Relaxed structures from a DFT study of a 4-layer stack of BN in Ab Bc Ca Ac stacking; sites lettered from the bottom, anions in capitals

They can include metastable forms, forms that only their symmetry keeps from distorting, and reference structures, such as a clean host or a free molecule. Many lattices were held, and may come from another functional.

A free-standing sheet (4 B and 4 N atoms), relaxed in r2SCAN+rVV10:
8
Lattice="2.1632 -1.2489 0 2.1632 1.2489 0 0 0 24" pbc="T T F"
N 0 0 7.085
B 1.442 0 7.087
N 1.442 0 10.363
B 2.884 0 10.364
B 0 0 13.631
N 2.884 0 13.63
N 0 0 16.921
B 2.884 0 16.919

A free-standing sheet (4 B and 4 N atoms), relaxed in rev-vdW-DF2:
8
Lattice="2.1726 -1.2544 0 2.1726 1.2544 0 0 0 24" pbc="T T F"
N 0 0 7.091
B 1.448 0 7.092
N 1.448 0 10.364
B 2.897 0 10.365
B 0 0 13.628
N 2.897 0 13.627
N 0 0 16.917
B 2.897 0 16.916

A free-standing sheet (4 B and 4 N atoms), relaxed in optB86b-vdW:
8
Lattice="2.1739 -1.2551 0 2.1739 1.2551 0 0 0 24" pbc="T T F"
N 0 0 7.111
B 1.449 0 7.113
N 1.449 0 10.37
B 2.899 0 10.371
B 0 0 13.622
N 2.899 0 13.621
N 0 0 16.897
B 2.899 0 16.896

A free-standing sheet (4 B and 4 N atoms), relaxed in LDA:
8
Lattice="2.156 -1.2447 0 2.156 1.2447 0 0 0 24" pbc="T T F"
N 0 0 7.148
B 1.437 0 7.15
N 1.437 0 10.376
B 2.875 0 10.377
B 0 0 13.611
N 2.875 0 13.61
N 0 0 16.865
B 2.875 0 16.863
